Relaxed structures from a DFT study of the Σ49 (9-14)[11-2] symmetric tilt grain boundary in fcc Al

They can include metastable forms and reference structures, such as a clean host or a free molecule. Learned potentials proposed many of the starting structures, and made any amorphous part.

One form of the boundary (Al132), relaxed in r2SCAN:
132
Lattice="4.8924 0 0 -1.6308 16.1442 0 0 0 27.5946" pbc="T T T"
Al 0.439 5.041 0.225
Al 1.258 11.352 0.439
Al 3.713 1.451 0.588
Al -0.376 7.718 0.818
Al 0.44 13.98 1.028
Al 2.885 4.061 1.206
Al 3.695 10.373 1.454
Al 1.255 0.465 1.639
Al 2.068 6.731 1.811
Al 2.885 13.02 2.031
Al 0.436 3.073 2.239
Al 1.245 9.367 2.442
Al 2.077 15.629 2.638
Al -0.381 5.724 2.805
Al 0.435 12.043 3.065
Al 2.885 2.115 3.245
Al 3.688 8.37 3.427
Al -0.378 14.644 3.689
Al 2.055 4.745 3.825
Al 2.885 11.052 4.028
Al 0.451 1.117 4.303
Al 1.238 7.365 4.453
Al 2.077 13.66 4.71
Al 4.508 3.745 4.86
Al 0.417 10.054 5.027
Al 2.925 0.153 5.248
Al 3.707 6.341 5.389
Al -0.381 12.686 5.779
Al 2.078 2.815 5.877
Al 2.846 9.068 5.989
Al -1.166 15.279 6.386
Al 1.189 5.326 6.525
Al 2.063 11.643 6.657
Al 4.546 1.865 6.943
Al 0.412 8.109 7.026
Al 1.309 14.393 7.359
Al 3.606 4.36 7.634
Al -0.507 10.596 7.676
Al 2.079 0.882 7.758
Al 2.837 7.095 7.779
Al 1.127 3.414 9.031
Al 0.347 6.208 9.03
Al 1.961 9.62 9.027
Al 1.088 12.337 8.996
Al 2.835 16.125 9.032
Al -1.321 13.451 9.576
Al 2.033 0.918 10.311
Al 2.804 7.128 10.282
Al 3.572 4.394 10.427
Al -0.52 10.663 10.373
Al 1.167 14.43 10.712
Al 0.371 8.147 11.02
Al 4.498 1.9 11.12
Al 2.014 11.705 11.386
Al 1.151 5.367 11.543
Al -1.273 15.349 11.717
Al 2.798 9.131 12.043
Al 2.029 2.853 12.187
Al -0.447 12.733 12.315
Al 3.664 6.389 12.67
Al 2.842 0.193 12.821
Al 0.363 10.1 13.022
Al 4.455 3.793 13.2
Al 1.998 13.711 13.365
Al 1.195 7.416 13.597
Al 0.378 1.175 13.776
Al 2.822 11.103 14.022
Al 2.003 4.792 14.236
Al -0.451 14.694 14.385
Al 3.638 8.426 14.615
Al 2.821 2.164 14.825
Al 0.376 12.084 15.004
Al -0.433 5.772 15.251
Al 2.007 15.679 15.437
Al 1.194 9.413 15.608
Al 0.377 3.124 15.828
Al 2.825 13.071 16.036
Al 2.017 6.777 16.24
Al 1.185 0.515 16.436
Al 3.643 10.421 16.602
Al 2.827 4.102 16.862
Al 0.377 14.03 17.042
Al -0.427 7.774 17.225
Al 3.64 1.5 17.486
Al 1.207 11.399 17.622
Al 0.376 5.092 17.826
Al 2.811 15.027 18.1
Al 2.023 8.78 18.25
Al 1.184 2.485 18.508
Al -1.246 12.399 18.658
Al 2.844 6.091 18.824
Al 0.337 15.991 19.046
Al -0.446 9.803 19.186
Al 3.643 3.458 19.576
Al 1.183 13.329 19.674
Al 0.416 7.077 19.786
Al 4.428 0.866 20.184
Al 2.073 10.818 20.322
Al 1.198 4.501 20.455
Al -1.284 14.279 20.74
Al 2.85 8.036 20.823
Al 1.953 1.751 21.156
Al -0.344 11.784 21.432
Al 3.769 5.548 21.474
Al 0.425 9.049 21.576
Al 1.183 15.262 21.555
Al 0.426 0.019 22.829
Al 2.173 3.807 22.793
Al 1.3 6.524 22.824
Al 2.915 9.937 22.827
Al 2.135 12.73 22.828
Al 4.582 2.694 23.373
Al 0.458 9.016 24.079
Al 1.228 15.226 24.108
Al 3.782 5.481 24.17
Al -0.31 11.75 24.225
Al 2.095 1.714 24.51
Al 2.891 7.997 24.818
Al -1.236 14.245 24.917
Al 1.248 4.439 25.183
Al 2.111 10.777 25.34
Al 4.534 0.795 25.514
Al 0.463 7.014 25.84
Al 1.233 13.291 25.984
Al 3.709 3.411 26.112
Al -0.402 9.756 26.468
Al 0.419 15.951 26.619
Al 2.898 6.044 26.819
Al -1.193 12.351 26.997
Al 1.264 2.433 27.162
Al 2.067 8.728 27.394
Al 2.883 14.969 27.574

One form of the boundary (Al134), relaxed in r2SCAN:
134
Lattice="4.8924 0 0 -1.6308 16.1442 0 0 0 28.0788" pbc="T T T"
Al 3.669 0.498 0.048
Al -0.404 6.766 0.257
Al 0.418 13.01 0.389
Al 2.843 3.134 0.701
Al 3.665 9.378 0.833
Al -0.408 15.647 1.042
Al 2.042 5.764 1.282
Al 2.866 12.021 1.38
Al 0.399 2.163 1.699
Al 1.219 8.394 1.862
Al 2.04 14.671 2.032
Al -0.42 4.776 2.33
Al 0.399 11.035 2.413
Al 2.852 1.194 2.693
Al 3.674 7.39 2.917
Al -0.395 13.664 3.043
Al 2.03 3.772 3.373
Al 2.845 10.031 3.444
Al 0.417 0.204 3.651
Al 1.247 6.377 3.883
Al 2.067 12.639 3.95
Al 4.49 2.819 4.397
Al 0.413 9.089 4.463
Al 1.209 15.409 4.64
Al 3.632 5.359 5.035
Al -0.455 11.612 5.075
Al 2.057 1.852 5.468
Al 2.873 8.138 5.522
Al -1.245 14.398 5.608
Al 1.157 4.377 6.159
Al 1.965 10.645 6.179
Al 4.48 0.829 6.271
Al 0.407 7.131 6.303
Al 1.185 13.368 6.322
Al 3.587 3.392 7.565
Al 2.816 6.221 7.565
Al -0.487 9.665 7.565
Al 3.609 12.464 7.565
Al 0.353 15.922 7.565
Al 0.407 7.131 8.826
Al 1.185 13.368 8.808
Al 4.48 0.829 8.859
Al 1.157 4.377 8.971
Al 1.965 10.645 8.951
Al -1.245 14.398 9.522
Al 2.873 8.138 9.608
Al 2.057 1.852 9.661
Al 3.632 5.359 10.095
Al -0.455 11.612 10.055
Al 1.209 15.409 10.49
Al 4.49 2.819 10.733
Al 0.413 9.089 10.667
Al 1.247 6.377 11.247
Al 2.067 12.639 11.18
Al 0.417 0.204 11.479
Al 2.845 10.031 11.686
Al 2.03 3.772 11.756
Al -0.395 13.664 12.087
Al 3.674 7.39 12.213
Al 2.852 1.194 12.437
Al 0.399 11.035 12.717
Al -0.42 4.776 12.8
Al 2.04 14.671 13.098
Al 1.219 8.394 13.268
Al 0.399 2.163 13.43
Al 2.042 5.764 13.847
Al 2.866 12.021 13.75
Al -0.408 15.647 14.087
Al 3.665 9.378 14.297
Al 2.843 3.134 14.429
Al 0.418 13.01 14.74
Al -0.404 6.766 14.872
Al 3.669 0.498 15.082
Al 1.22 10.38 15.322
Al 0.396 4.123 15.419
Al 2.862 13.981 15.739
Al 2.043 7.75 15.901
Al 1.221 1.473 16.071
Al 3.682 11.368 16.37
Al 2.862 5.11 16.452
Al 0.41 14.95 16.733
Al -0.412 8.754 16.956
Al 3.657 2.48 17.082
Al 1.231 12.372 17.413
Al 0.416 6.114 17.483
Al 2.844 15.94 17.691
Al 2.015 9.767 17.922
Al 1.194 3.505 17.99
Al -1.229 13.326 18.436
Al 2.849 7.056 18.503
Al 2.053 0.735 18.679
Al 3.717 4.533 19.114
Al -0.37 10.785 19.075
Al 1.205 14.292 19.508
Al 4.507 1.746 19.647
Al 0.389 8.007 19.561
Al 1.296 5.499 20.218
Al 2.105 11.768 20.198
Al 2.855 9.013 20.343
Al -1.218 15.315 20.311
Al 2.077 2.776 20.361
Al 2.908 0.222 21.604
Al -0.348 3.681 21.604
Al 3.748 6.479 21.604
Al 0.446 9.924 21.604
Al -0.325 12.752 21.604
Al 2.077 2.776 22.847
Al 2.855 9.013 22.866
Al -1.218 15.315 22.898
Al 1.296 5.499 22.991
Al 2.105 11.768 23.01
Al 4.507 1.746 23.562
Al 0.389 8.007 23.647
Al 1.205 14.292 23.701
Al 3.717 4.533 24.095
Al -0.37 10.785 24.134
Al 2.053 0.735 24.529
Al 2.849 7.056 24.706
Al -1.229 13.326 24.773
Al 1.194 3.505 25.219
Al 2.015 9.767 25.286
Al 2.844 15.94 25.518
Al 0.416 6.114 25.725
Al 1.231 12.372 25.796
Al 3.657 2.48 26.126
Al -0.412 8.754 26.253
Al 0.41 14.95 26.476
Al 2.862 5.11 26.756
Al 3.682 11.368 26.839
Al 1.221 1.473 27.137
Al 2.043 7.75 27.307
Al 2.862 13.981 27.47
Al 0.396 4.123 27.789
Al 1.22 10.38 27.887

One form of the boundary (Al136), relaxed in r2SCAN:
136
Lattice="4.8924 0 0 -1.6308 16.1442 0 0 0 28.4237" pbc="T T T"
Al 3.188 11.723 0.015
Al 0.742 1.872 0.198
Al 1.562 8.114 0.416
Al 2.366 14.371 0.61
Al -0.074 4.512 0.803
Al 0.731 10.726 1.034
Al 3.189 0.874 1.191
Al 4.004 7.145 1.429
Al -0.085 13.391 1.637
Al 2.375 3.532 1.8
Al 3.171 9.746 2.06
Al -0.907 16.033 2.232
Al 1.558 6.167 2.431
Al 2.368 12.388 2.623
Al -0.07 2.543 2.823
Al 0.725 8.76 3.09
Al 1.545 15.037 3.234
Al 4.004 5.177 3.443
Al -0.089 11.393 3.634
Al 2.394 1.54 3.763
Al 3.183 7.776 4.125
Al -0.896 14.072 4.275
Al 1.565 4.209 4.424
Al 2.339 10.383 4.707
Al 4.798 0.544 4.857
Al 0.75 6.756 5.116
Al 1.576 13.04 5.209
Al 4.042 3.24 5.463
Al -0.087 9.47 5.747
Al 0.715 15.781 5.857
Al 1.585 2.247 6.245
Al 3.128 5.73 6.154
Al -0.943 12.033 6.192
Al 2.347 8.466 6.806
Al 3.107 14.799 6.996
Al 4.056 1.319 7.513
Al 0.728 4.707 7.509
Al 1.599 11.073 7.527
Al -0.14 7.417 7.559
Al 0.622 13.714 7.568
Al 1.687 2.192 8.78
Al -0.847 11.892 8.847
Al 3.18 5.632 8.889
Al 0.956 15.729 9.18
Al 0.128 9.385 9.311
Al 4.156 3.174 9.584
Al 1.726 12.941 9.828
Al 0.854 6.668 9.93
Al 0.1 0.44 10.137
Al 2.514 10.253 10.32
Al 1.688 4.116 10.642
Al -0.73 13.983 10.699
Al 3.31 7.678 10.874
Al 2.558 1.462 11.269
Al 0.085 11.313 11.413
Al 4.143 5.089 11.602
Al 1.721 14.936 11.78
Al 0.871 8.662 11.945
Al 0.08 2.436 12.202
Al 2.539 12.283 12.399
Al 1.704 6.079 12.617
Al -0.742 15.932 12.787
Al 3.319 9.644 12.982
Al 2.523 3.436 13.244
Al 0.073 13.303 13.382
Al 4.146 7.055 13.604
Al 3.349 0.776 13.832
Al 0.883 10.643 14.009
Al 0.073 4.421 14.227
Al 2.52 14.272 14.409
Al 1.699 8.03 14.628
Al 0.896 1.773 14.822
Al 3.336 11.632 15.015
Al 2.53 5.418 15.245
Al 0.072 15.271 15.403
Al -0.743 9 15.641
Al 3.346 2.753 15.848
Al 0.886 12.612 16.011
Al 0.09 6.399 16.272
Al 4.168 0.111 16.444
Al 1.704 9.977 16.643
Al 0.894 3.756 16.835
Al 3.332 13.601 17.035
Al 2.536 7.384 17.302
Al 1.717 1.107 17.446
Al -0.742 10.967 17.655
Al 3.351 4.751 17.846
Al 0.867 14.604 17.974
Al 0.079 8.368 18.337
Al 4.158 2.072 18.487
Al 1.697 11.935 18.636
Al 0.923 5.761 18.919
Al -1.536 15.6 19.069
Al 2.512 9.388 19.327
Al 1.685 3.105 19.421
Al -0.781 12.905 19.675
Al 3.349 6.674 19.959
Al 2.546 0.364 20.069
Al 4.204 4.111 20.404
Al 0.134 10.414 20.366
Al 1.677 13.897 20.457
Al 0.915 7.678 21.018
Al 0.154 1.345 21.208
Al 1.663 5.071 21.739
Al 2.534 11.438 21.721
Al -0.794 14.825 21.725
Al 2.639 2.43 21.78
Al 3.402 8.727 21.771
Al 1.575 13.952 22.991
Al 4.109 4.252 23.059
Al 0.082 10.513 23.101
Al 2.306 0.415 23.392
Al 3.134 6.759 23.523
Al -0.895 12.97 23.796
Al 1.536 3.203 24.04
Al 2.408 9.476 24.142
Al 3.161 15.704 24.349
Al 0.748 5.891 24.532
Al 3.992 2.161 24.91
Al 1.573 12.028 24.853
Al -0.048 8.466 25.086
Al 0.703 14.682 25.481
Al 3.177 4.831 25.625
Al -0.881 11.055 25.814
Al 1.54 1.208 25.992
Al 2.391 7.482 26.157
Al 3.182 13.708 26.414
Al 0.723 3.861 26.611
Al 1.558 10.066 26.829
Al 4.004 0.212 26.998
Al -0.058 6.501 27.193
Al 0.738 12.708 27.456
Al 3.188 2.841 27.594
Al -0.885 9.089 27.816
Al -0.088 15.368 28.044
Al 2.378 5.501 28.221

The cleaved cell (Al132), relaxed in r2SCAN:
132
Lattice="4.8924 0 0 -1.6308 16.1442 0 0 0 40.5946" pbc="T T F"
Al 1.236 12.307 6.473
Al 2.87 15.983 6.847
Al 2.039 9.735 7.013
Al -1.211 13.353 7.25
Al 2.832 7.138 7.59
Al 2.049 0.78 7.708
Al -0.427 10.672 7.95
Al 3.642 4.536 8.183
Al 1.205 14.35 8.375
Al 0.379 8.071 8.502
Al 4.472 1.896 8.676
Al 2.023 11.737 9.025
Al 1.19 5.459 9.09
Al -1.244 15.321 9.386
Al 2.807 9.095 9.622
Al 1.996 2.839 9.652
Al -0.456 12.707 9.963
Al 3.626 6.459 10.209
Al 2.807 0.226 10.37
Al 0.344 10.068 10.587
Al 4.439 3.813 10.774
Al 1.967 13.742 11.003
Al 1.153 7.437 11.163
Al 0.351 1.183 11.353
Al 2.787 11.1 11.613
Al 1.97 4.809 11.77
Al -0.464 14.707 12.007
Al 3.605 8.439 12.212
Al 2.783 2.188 12.365
Al 0.341 12.074 12.594
Al -0.474 5.786 12.808
Al 1.984 15.716 13.026
Al 1.161 9.418 13.197
Al 0.356 3.142 13.41
Al 2.801 13.08 13.637
Al 1.978 6.78 13.805
Al 1.17 0.54 14.017
Al 3.613 10.429 14.202
Al 2.805 4.12 14.425
Al 0.363 14.044 14.632
Al -0.448 7.777 14.805
Al 3.625 1.53 15.051
Al 1.19 11.409 15.218
Al 0.356 5.105 15.407
Al 2.796 15.048 15.673
Al 2.006 8.784 15.828
Al 1.169 2.504 16.085
Al 3.635 12.417 16.25
Al 2.829 6.101 16.405
Al 0.322 16.014 16.62
Al -0.464 9.816 16.768
Al 3.634 3.479 17.154
Al 1.177 13.35 17.268
Al 0.404 7.091 17.364
Al 4.408 0.887 17.737
Al 2.058 10.832 17.892
Al 1.192 4.514 18.037
Al -1.296 14.306 18.322
Al 2.843 8.052 18.398
Al 1.922 1.771 18.724
Al -0.358 11.802 19.017
Al 3.768 5.57 19.055
Al 1.175 15.294 19.131
Al 0.421 9.068 19.152
Al 0.426 0.045 20.405
Al 2.199 3.817 20.37
Al 1.311 6.525 20.411
Al 2.902 9.949 20.404
Al 2.115 12.73 20.422
Al 4.607 2.72 20.983
Al 0.444 9.02 21.658
Al 1.246 15.246 21.684
Al 3.786 5.513 21.756
Al -0.32 11.735 21.814
Al 2.105 1.733 22.095
Al 2.88 8.011 22.411
Al -1.219 14.258 22.484
Al 1.258 4.472 22.761
Al 2.099 10.764 22.933
Al 4.542 0.807 23.094
Al 0.453 7.033 23.433
Al 1.242 13.288 23.536
Al 3.719 3.434 23.682
Al -0.409 9.749 24.059
Al 0.418 15.954 24.182
Al 2.893 6.064 24.407
Al -1.195 12.341 24.561
Al 1.27 2.454 24.728
Al 2.058 8.735 24.988
Al 2.879 14.957 25.133
Al 0.436 5.061 25.406
Al 1.251 11.35 25.605
Al 3.705 1.454 25.732
Al -0.385 7.732 26.023
Al 0.43 13.969 26.178
Al 2.878 4.079 26.364
Al 3.677 10.37 26.639
Al 1.23 0.468 26.773
Al 2.053 6.752 27.005
Al 2.862 12.991 27.2
Al 0.417 3.087 27.385
Al 1.23 9.389 27.622
Al 2.042 15.621 27.772
Al -0.405 5.751 28.019
Al 0.408 12.025 28.239
Al 2.857 2.109 28.367
Al 3.667 8.393 28.663
Al -0.411 14.651 28.806
Al 2.049 4.759 28.971
Al 2.865 11.013 29.279
Al 0.407 1.114 29.419
Al 1.223 7.404 29.641
Al 2.068 13.622 29.843
Al 4.488 3.74 30.001
Al 0.441 10.041 30.246
Al 2.881 0.122 30.373
Al 3.702 6.378 30.642
Al -0.378 12.696 30.887
Al 2.063 2.76 30.961
Al 2.88 8.997 31.333
Al -1.186 15.28 31.496
Al 1.266 5.385 31.559
Al 2.092 11.686 31.985
Al 4.534 1.73 32.078
Al 0.458 8.084 32.333
Al 1.263 14.348 32.422
Al 3.728 4.314 32.643
Al -0.356 10.682 32.777
Al 2.099 0.798 32.987
Al 2.931 6.919 33.272
Al 1.292 3.392 33.578
Al 0.501 5.968 34.122

The cleaved cell (Al132), relaxed in r2SCAN:
132
Lattice="4.8924 0 0 -1.6308 16.1442 0 0 0 40.5946" pbc="T T F"
Al 1.173 12.397 6.474
Al 2.882 15.993 6.841
Al -1.266 13.361 7.203
Al 2.888 7.032 7.638
Al 2.064 0.773 7.712
Al -0.337 10.692 7.962
Al 3.685 4.484 8.187
Al 0.447 8.049 8.424
Al 1.207 14.343 8.375
Al 4.502 1.873 8.683
Al 2.101 11.682 8.921
Al 1.233 5.39 9.124
Al -1.232 15.311 9.388
Al 2.867 9.089 9.5
Al 2.035 2.792 9.667
Al -0.413 12.695 9.944
Al 3.686 6.45 10.192
Al 2.84 0.192 10.374
Al 0.419 10.041 10.544
Al 4.468 3.793 10.777
Al 2 13.69 10.972
Al 1.211 7.422 11.124
Al 0.376 1.165 11.354
Al 2.83 11.076 11.568
Al 2.006 4.792 11.774
Al -0.435 14.683 12.004
Al 3.642 8.439 12.159
Al 2.809 2.167 12.36
Al 0.38 12.047 12.572
Al -0.435 5.784 12.789
Al 2.009 15.683 13.01
Al 1.197 9.405 13.166
Al 0.38 3.13 13.396
Al 2.828 13.051 13.614
Al 2.015 6.775 13.783
Al 1.193 0.517 14.001
Al 3.646 10.411 14.17
Al 2.836 4.102 14.417
Al 0.39 14.018 14.621
Al -0.415 7.771 14.776
Al 3.651 1.501 15.039
Al 1.218 11.387 15.196
Al 0.384 5.098 15.378
Al 2.825 15.024 15.661
Al 2.03 8.771 15.809
Al 1.198 2.486 16.066
Al -1.232 12.393 16.235
Al 2.855 6.095 16.38
Al 0.353 15.992 16.604
Al -0.437 9.797 16.746
Al 3.663 3.466 17.128
Al 0.423 7.078 17.347
Al 1.201 13.327 17.255
Al 4.437 0.872 17.721
Al 2.077 10.81 17.871
Al 1.216 4.498 17.999
Al -1.27 14.293 18.304
Al 2.862 8.033 18.384
Al 1.96 1.765 18.708
Al 3.786 5.533 19.033
Al -0.34 11.783 18.996
Al 0.435 9.052 19.135
Al 1.202 15.279 19.111
Al 0.425 0.043 20.384
Al 2.153 3.826 20.359
Al 1.307 6.536 20.399
Al 2.902 9.951 20.386
Al 2.117 12.736 20.414
Al 4.569 2.722 20.95
Al 0.424 9.038 21.642
Al 3.761 5.519 21.733
Al 1.216 15.257 21.665
Al -0.337 11.757 21.797
Al 2.072 1.74 22.077
Al 2.86 8.023 22.389
Al -1.247 14.27 22.465
Al 1.226 4.48 22.75
Al 2.082 10.788 22.91
Al 4.51 0.817 23.074
Al 0.434 7.044 23.407
Al 1.216 13.305 23.53
Al 3.687 3.445 23.664
Al -0.433 9.775 24.041
Al 0.389 15.968 24.171
Al 2.868 6.077 24.382
Al -1.223 12.362 24.546
Al 1.239 2.462 24.708
Al 2.038 8.757 24.969
Al 2.85 14.974 25.119
Al 0.407 5.074 25.384
Al 1.227 11.373 25.599
Al 3.677 1.467 25.714
Al -0.408 7.746 25.99
Al 0.402 13.985 26.172
Al 2.847 4.089 26.343
Al 3.656 10.394 26.624
Al 1.199 0.479 26.766
Al 2.026 6.758 26.968
Al 2.84 13.012 27.183
Al 0.387 3.102 27.363
Al 1.208 9.41 27.602
Al 2.014 15.643 27.758
Al -0.442 5.76 27.996
Al 0.375 12.042 28.248
Al 2.829 2.128 28.347
Al 3.647 8.4 28.608
Al -0.44 14.66 28.816
Al 2.012 4.783 28.956
Al 2.833 11.039 29.262
Al 0.376 1.135 29.409
Al 1.188 7.427 29.597
Al 2.029 13.663 29.823
Al 4.459 3.766 29.986
Al 0.398 10.069 30.237
Al 2.848 0.159 30.367
Al 3.651 6.394 30.63
Al 2.029 2.789 30.949
Al -0.416 12.684 30.953
Al 2.866 9.012 31.216
Al -1.22 15.308 31.483
Al 1.243 5.426 31.562
Al 2.059 11.746 31.938
Al 4.496 1.771 32.067
Al 0.416 8.036 32.225
Al 1.227 14.388 32.413
Al 3.684 4.371 32.627
Al -0.371 10.617 32.885
Al 2.062 0.838 32.99
Al 2.895 7.04 33.349
Al 1.245 3.43 33.564
Al 2.078 9.666 33.749
Al 0.452 5.993 34.12
